Relaxed structures: I4122 CdAs2(100) on Pmc21 ScAlN2(010) [wurtzite (10-10)]

2 cells of CdAs2(100) on 5 of ScAlN2(010), with [001] along [001]; the film is strained by +5.0% and +3.9% in the plane and −5.5% along its normal. The learned potential PET-MAD placed the film on the substrate, for up to three pairs of terminations. DFT then relaxed up to 6 Å on each side of the interface, with the rest of the substrate held and the rest of the film rigid, and the same atoms of each slab alone.

The interface (40 Al, 48 As, 24 Cd, 80 N and 40 Sc atoms), relaxed in r2SCAN+rVV10:
232
Lattice="0 4.9339 0 -16.6087 0 0 0 0 60.48" pbc="T T F"
Sc -13.293 4.903 7.35
Sc -9.971 4.903 7.35
Sc -6.649 4.903 7.35
Sc -3.328 4.903 7.35
Sc -0.006 4.903 7.35
N -13.293 2.862 7.375
N -9.972 2.862 7.375
N -6.65 2.862 7.375
N -3.328 2.862 7.375
N -0.006 2.862 7.375
Al -14.954 2.433 8.212
Al -11.633 2.433 8.212
Al -8.311 2.433 8.212
Al -4.989 2.433 8.212
Al -1.667 2.433 8.212
N -14.954 0.511 8.356
N -11.633 0.511 8.356
N -8.311 0.511 8.356
N -4.989 0.511 8.356
N -1.667 0.511 8.356
N -14.953 2.97 10.026
N -11.631 2.97 10.026
N -8.31 2.97 10.026
N -4.988 2.97 10.026
N -1.666 2.97 10.026
Al -14.953 4.844 10.146
Al -11.631 4.844 10.146
Al -8.309 4.844 10.146
Al -4.988 4.844 10.146
Al -1.666 4.844 10.146
N -13.291 0.309 11.051
N -9.97 0.309 11.051
N -6.648 0.309 11.051
N -3.326 0.309 11.051
N -0.005 0.309 11.051
Sc -13.291 2.473 11.098
Sc -9.969 2.473 11.098
Sc -6.647 2.473 11.098
Sc -3.325 2.473 11.098
Sc -0.004 2.473 11.098
Sc -13.287 0.003 13.167
Sc -9.965 0.003 13.167
Sc -6.644 0.003 13.167
Sc -3.322 0.003 13.167
Sc 0 0.003 13.167
N -13.287 2.775 13.215
N -9.965 2.775 13.215
N -6.644 2.775 13.215
N -3.322 2.775 13.215
N 0 2.775 13.215
Al -14.948 2.375 14.142
Al -11.626 2.375 14.142
Al -8.304 2.375 14.142
Al -4.983 2.375 14.142
Al -1.661 2.375 14.142
N -14.948 0.497 14.261
N -11.626 0.497 14.261
N -8.304 0.497 14.261
N -4.983 0.497 14.261
N -1.661 0.497 14.261
N -14.948 2.964 15.914
N -11.626 2.964 15.914
N -8.304 2.964 15.914
N -4.983 2.964 15.914
N -1.661 2.964 15.914
Al -14.948 4.842 16.032
Al -11.626 4.842 16.032
Al -8.304 4.842 16.032
Al -4.983 4.842 16.032
Al -1.661 4.842 16.032
N -13.287 0.308 16.96
N -9.965 0.308 16.96
N -6.644 0.308 16.96
N -3.322 0.308 16.96
N 0 0.308 16.96
Sc -13.287 2.47 17.007
Sc -9.965 2.47 17.007
Sc -6.644 2.47 17.007
Sc -3.322 2.47 17.007
Sc 0 2.47 17.007
Sc -13.287 0.003 19.083
Sc -9.965 0.003 19.083
Sc -6.644 0.003 19.083
Sc -3.322 0.003 19.083
Sc 0 0.003 19.083
N -13.287 2.775 19.131
N -9.965 2.775 19.131
N -6.644 2.775 19.131
N -3.322 2.775 19.131
N 0 2.775 19.131
Al -14.948 2.375 20.058
Al -11.626 2.375 20.058
Al -8.304 2.375 20.058
Al -4.983 2.375 20.058
Al -1.661 2.375 20.058
N -14.948 0.497 20.177
N -11.626 0.497 20.177
N -8.304 0.497 20.177
N -4.983 0.497 20.177
N -1.661 0.497 20.177
N -14.948 2.964 21.829
N -11.626 2.964 21.829
N -8.304 2.964 21.829
N -4.983 2.964 21.829
N -1.661 2.964 21.829
Al -14.948 4.842 21.948
Al -11.626 4.842 21.948
Al -8.304 4.842 21.948
Al -4.983 4.842 21.948
Al -1.661 4.842 21.948
N -13.287 0.308 22.875
N -9.965 0.308 22.875
N -6.644 0.308 22.875
N -3.322 0.308 22.875
N 0 0.308 22.875
Sc -13.287 2.47 22.923
Sc -9.965 2.47 22.923
Sc -6.644 2.47 22.923
Sc -3.322 2.47 22.923
Sc 0 2.47 22.923
Sc -13.286 0.002 24.988
Sc -9.937 0.004 25.006
Sc 0.001 0.005 24.994
N -16.601 2.781 25.044
N -13.285 2.778 25.048
N -6.672 2.777 25.036
N -3.314 2.776 25.04
Sc -6.673 4.927 24.974
Sc -3.306 4.933 24.977
N -9.938 2.776 25.056
Al -11.609 2.37 25.942
Al -5.001 2.367 25.907
N -11.616 0.492 26.046
N -5 0.495 25.99
Al -14.95 2.377 25.976
Al -8.299 2.369 26.023
Al -1.645 2.371 25.965
N -14.944 0.5 26.068
N -8.284 0.487 26.133
N -1.659 0.493 26.076
N -11.598 2.961 27.722
N -5.036 2.955 27.682
Al -4.987 4.852 27.74
N -8.281 2.949 27.844
N -14.964 2.971 27.782
N -1.629 2.966 27.753
Al -11.562 4.867 27.832
Al -15.006 4.883 27.856
Al -8.309 4.867 27.94
Al -1.654 4.878 27.89
N -3.389 0.369 28.642
N -13.287 0.386 28.653
N -9.967 0.397 28.703
N -0.006 0.416 28.721
Sc -3.335 2.429 28.724
N -6.557 0.358 28.792
Sc -13.241 2.499 28.763
Sc -6.599 2.494 28.844
Sc -10.008 2.403 28.898
Sc -0.018 2.448 28.861
Cd -5.016 0.088 30.564
Cd -13.226 0.043 30.798
As -11.738 2.85 31.303
As -3.538 2.972 31.364
As -10.253 4.225 32.645
As -5.061 1.699 32.735
As -2.007 4.287 32.665
As -13.283 1.69 32.801
As -3.536 0.46 34.237
As -11.756 0.397 34.253
Cd -9.704 2.325 34.467
Cd -1.477 2.356 34.46
Cd -5.59 3.646 34.639
Cd -13.882 3.689 34.704
As -16.019 0.512 34.937
As -7.699 0.493 34.943
As -14.544 1.75 36.468
As -6.239 1.75 36.468
As -9.169 4.183 36.465
As -0.865 4.183 36.465
As -16.01 2.967 37.996
As -7.706 2.967 37.996
Cd -9.781 1.147 38.342
Cd -1.477 1.147 38.342
Cd -13.929 4.785 38.341
Cd -5.624 4.785 38.341
As -11.856 2.966 38.725
As -3.552 2.966 38.725
As -13.321 1.716 40.243
As -5.017 1.716 40.243
As -10.392 4.217 40.246
As -2.087 4.217 40.246
As -11.858 0.5 41.775
As -3.554 0.5 41.775
Cd -9.776 2.318 42.119
Cd -1.472 2.318 42.119
Cd -13.933 3.614 42.12
Cd -5.629 3.614 42.12
As -16.008 0.499 42.504
As -7.704 0.499 42.504
As -14.544 1.75 44.024
As -6.239 1.75 44.024
As -9.169 4.183 44.021
As -0.865 4.183 44.021
As -16.01 2.967 45.553
As -7.706 2.967 45.553
Cd -9.781 1.147 45.899
Cd -1.477 1.147 45.899
Cd -13.929 4.785 45.898
Cd -5.624 4.785 45.898
As -11.856 2.966 46.282
As -3.552 2.966 46.282
As -13.321 1.716 47.799
As -5.017 1.716 47.799
As -10.392 4.217 47.802
As -2.087 4.217 47.802
As -11.854 0.501 49.319
As -3.55 0.501 49.319
Cd -9.707 2.245 49.538
Cd -1.403 2.245 49.538
Cd -13.897 3.604 49.77
Cd -5.592 3.604 49.77
As -15.917 0.587 50.115
As -7.612 0.587 50.115
As -9.135 4.145 51.514
As -0.83 4.145 51.514
As -14.441 1.808 51.677
As -6.136 1.808 51.677
Cd -9.19 1.234 53.095
Cd -0.885 1.234 53.095
As -15.844 3.188 53.128
As -7.54 3.188 53.128

The strained slab of I4122 CdAs2(100) alone (48 As and 24 Cd atoms), relaxed in r2SCAN+rVV10:
72
Lattice="0 4.9339 0 -16.6087 0 0 0 0 35.84" pbc="T T F"
As -11.646 2.699 6.915
As -3.343 2.699 6.913
Cd -13.217 4.692 6.98
Cd -4.914 4.692 6.98
As -10.25 4.127 8.36
As -1.948 4.127 8.36
As -13.274 1.775 8.541
As -4.969 1.775 8.541
As -11.747 0.392 9.963
As -3.443 0.392 9.963
Cd -9.698 2.308 10.237
Cd -1.394 2.308 10.237
Cd -13.822 3.697 10.552
Cd -5.518 3.697 10.552
As -15.984 0.482 10.732
As -7.68 0.482 10.732
As -14.52 1.734 12.261
As -6.215 1.734 12.261
As -9.145 4.167 12.258
As -0.84 4.167 12.258
As -15.986 2.951 13.789
As -7.681 2.951 13.789
Cd -9.757 1.132 14.135
Cd -1.452 1.132 14.135
Cd -13.904 4.769 14.134
Cd -5.6 4.769 14.134
As -11.832 2.95 14.518
As -3.528 2.95 14.518
As -13.297 1.7 16.036
As -4.993 1.7 16.036
As -10.367 4.201 16.039
As -2.063 4.201 16.039
As -11.834 0.484 17.567
As -3.529 0.484 17.567
Cd -9.752 2.302 17.912
Cd -1.448 2.302 17.912
Cd -13.909 3.599 17.913
Cd -5.604 3.599 17.913
As -15.984 0.483 18.296
As -7.68 0.483 18.296
As -14.52 1.734 19.817
As -6.215 1.734 19.817
As -9.145 4.167 19.814
As -0.84 4.167 19.814
As -15.986 2.951 21.346
As -7.681 2.951 21.346
Cd -9.757 1.132 21.691
Cd -1.452 1.132 21.691
Cd -13.904 4.769 21.69
Cd -5.6 4.769 21.69
As -11.832 2.95 22.075
As -3.528 2.95 22.075
As -13.297 1.7 23.592
As -4.993 1.7 23.592
As -10.367 4.201 23.595
As -2.063 4.201 23.595
As -11.83 0.485 25.112
As -3.525 0.485 25.112
Cd -9.683 2.229 25.331
Cd -1.379 2.229 25.331
Cd -13.872 3.588 25.563
Cd -5.568 3.588 25.563
As -15.893 0.572 25.907
As -7.588 0.572 25.907
As -9.111 4.13 27.306
As -0.806 4.13 27.306
As -14.416 1.792 27.469
As -6.112 1.792 27.469
Cd -9.166 1.219 28.888
Cd -0.861 1.219 28.888
As -15.82 3.172 28.921
As -7.516 3.172 28.921
